Relaxed structures: CaPtPb2O6

One point defect at a time was put into CaPtPb2O6: Pb vacancy; Ca-on-Pb antisite; H interstitial. The perfect cell has 30 atoms. Its lattice was held, and the atoms relaxed.

CaPtPb2O6 (Cmmm), relaxed in PBEsol:
{"group": "Cmmm", "cell": {"a": 7.536, "b": 10.69, "c": 3.512}, "sites": [["Ca", "2a", 0, 0, 0], ["O", "4j", 0, 0.1477, 0.5], ["O", "8p", 0.1951, 0.3772, 0], ["Pb", "4f", 0.25, 0.25, 0.5], ["Pt", "2b", 0, 0.5, 0]]}

A neutral Pb vacancy in CaPtPb2O6 (Cmmm), 30-atom cell, relaxed in r2SCAN:
{"group": "P-1", "cell": {"a": 7.419, "b": 7.419, "c": 8.332, "alpha": 105.43, "beta": 105.43, "gamma": 92.15}, "sites": [["Ca", "1a", 0, 0, 0], ["Ca", "2i", 0.3407, 0.3338, 0.322], ["O", "2i", 0.0164, 0.3217, 0.1667], ["O", "2i", 0.0204, 0.7571, 0.2097], ["O", "2i", 0.1144, 0.3593, 0.5453], ["O", "2i", 0.1983, 0.9769, 0.7819], ["O", "2i", 0.294, 0.0261, 0.1825], ["O", "2i", 0.3042, 0.5651, 0.1208], ["O", "2i", 0.3451, 0.6603, 0.4913], ["O", "2i", 0.3579, 0.1022, 0.55], ["O", "2i", 0.4304, 0.6386, 0.8398], ["Pb", "1c", 0, 0.5, 0], ["Pb", "2i", 0.1654, 0.6759, 0.666], ["Pb", "2i", 0.3328, 0.8409, 0.325], ["Pt", "1e", 0.5, 0.5, 0], ["Pt", "2i", 0.1669, 0.1667, 0.6679]]}

A neutral Pb vacancy in CaPtPb2O6 (Cmmm), 30-atom cell, relaxed in PBEsol:
{"group": "P-1", "cell": {"a": 7.423, "b": 7.423, "c": 8.314, "alpha": 105.08, "beta": 105.08, "gamma": 92.12}, "sites": [["Ca", "1a", 0, 0, 0], ["Ca", "2i", 0.3409, 0.3337, 0.3215], ["O", "2i", 0.0193, 0.3196, 0.166], ["O", "2i", 0.0212, 0.7577, 0.2109], ["O", "2i", 0.1157, 0.3574, 0.5447], ["O", "2i", 0.1982, 0.9778, 0.7824], ["O", "2i", 0.2911, 0.0288, 0.1827], ["O", "2i", 0.3056, 0.5661, 0.1203], ["O", "2i", 0.3486, 0.6576, 0.4909], ["O", "2i", 0.3568, 0.101, 0.5502], ["O", "2i", 0.4321, 0.6418, 0.8423], ["Pb", "1c", 0, 0.5, 0], ["Pb", "2i", 0.1658, 0.6753, 0.6658], ["Pb", "2i", 0.3338, 0.8412, 0.3249], ["Pt", "1e", 0.5, 0.5, 0], ["Pt", "2i", 0.1658, 0.1664, 0.6675]]}

A neutral Ca-on-Pb antisite in CaPtPb2O6 (Cmmm), 30-atom cell, relaxed in r2SCAN:
30
Lattice="-3.7832 -5.344 -3.4896 -3.7832 5.344 -3.4896 7.5664 0 -3.4896" pbc="T T T"
O 0.025 -1.624 -8.704
O -0.083 1.534 -8.721
O 1.434 -3.988 -7.001
O 2.357 -1.36 -6.99
O -2.305 -1.314 -6.952
Pt -3.792 -0.002 -6.995
Ca 0.046 0.026 -6.98
O -2.361 1.346 -6.966
O 2.3 1.271 -6.852
O 1.474 4.062 -6.881
O 0.062 -1.65 -5.252
Pb -1.878 -2.685 -5.234
Pb 1.934 -2.707 -5.231
O -0.062 1.65 -5.217
Pb -1.934 2.707 -5.237
Pb 1.878 2.685 -5.235
O -1.474 -4.062 -3.588
O -2.3 -1.271 -3.617
O 2.361 -1.346 -3.503
Pt -3.783 0 -3.49
Ca -0.046 -0.026 -3.489
Pt 3.792 0.002 -3.474
O 2.305 1.314 -3.517
O -2.357 1.36 -3.479
O -1.434 3.988 -3.468
O -0.025 1.624 -1.765
Ca -1.892 -2.672 -1.745
O 0.083 -1.534 -1.747
Pb -1.892 2.672 -1.745
Ca 0 0 0

A neutral Ca-on-Pb antisite in CaPtPb2O6 (Cmmm), 30-atom cell, relaxed in PBEsol:
30
Lattice="-3.7678 -5.3448 -3.5119 -3.7678 5.3448 -3.5119 7.5355 0 -3.5119" pbc="T T T"
O 0.023 -1.594 -8.762
O -0.069 1.514 -8.778
O 1.427 -4.001 -7.04
O -2.306 -1.302 -6.999
O 2.348 -1.348 -7.033
Pt -3.778 -0.002 -7.039
Ca 0.049 0.029 -7.028
O -2.354 1.337 -7.015
O 2.305 1.275 -6.919
O 1.455 4.058 -6.944
Pb -1.868 -2.683 -5.265
Pb 1.93 -2.705 -5.263
O 0.062 -1.616 -5.284
O -0.062 1.616 -5.252
Pb -1.93 2.705 -5.272
Pb 1.868 2.683 -5.271
O -1.455 -4.058 -3.592
O -2.305 -1.275 -3.617
O 2.354 -1.337 -3.521
Pt -3.768 0 -3.512
Ca -0.049 -0.029 -3.507
Pt 3.778 0.002 -3.497
O -2.348 1.348 -3.503
O 2.306 1.302 -3.536
O -1.427 4.001 -3.495
Ca -1.884 -2.672 -1.756
O 0.069 -1.514 -1.757
O -0.023 1.594 -1.773
Pb -1.884 2.672 -1.756
Ca 0 0 0

A neutral H interstitial in CaPtPb2O6 (Cmmm), 30-atom cell, relaxed in r2SCAN:
{"group": "C2/m", "cell": {"a": 10.294, "b": 10.688, "c": 8.332, "beta": 112.55}, "sites": [["Ca", "2d", 0, 0.5, 0.5], ["Ca", "4i", 0.1665, 0, 0.1674], ["H", "2b", 0, 0.5, 0], ["O", "4g", 0, 0.1512, 0], ["O", "8j", 0.0659, 0.1237, 0.3695], ["O", "8j", 0.1005, 0.3759, 0.2978], ["O", "8j", 0.1667, 0.349, 0.6666], ["O", "8j", 0.2316, 0.3758, 0.0344], ["Pb", "4f", 0.25, 0.25, 0.5], ["Pb", "8j", 0.0834, 0.2488, 0.8321], ["Pt", "2c", 0, 0, 0.5], ["Pt", "4i", 0.164, 0.5, 0.164]]}

A neutral H interstitial in CaPtPb2O6 (Cmmm), 30-atom cell, relaxed in PBEsol:
{"group": "C2/m", "cell": {"a": 10.301, "b": 10.69, "c": 8.314, "beta": 112.03}, "sites": [["Ca", "2d", 0, 0.5, 0.5], ["Ca", "4i", 0.1667, 0, 0.1669], ["H", "2b", 0, 0.5, 0], ["O", "4g", 0, 0.1485, 0], ["O", "8j", 0.0656, 0.1227, 0.3701], ["O", "8j", 0.1004, 0.3768, 0.2975], ["O", "8j", 0.1669, 0.3517, 0.6666], ["O", "8j", 0.2314, 0.3767, 0.0345], ["Pb", "4f", 0.25, 0.25, 0.5], ["Pb", "8j", 0.0835, 0.2487, 0.8321], ["Pt", "2c", 0, 0, 0.5], ["Pt", "4i", 0.1637, 0.5, 0.1639]]}
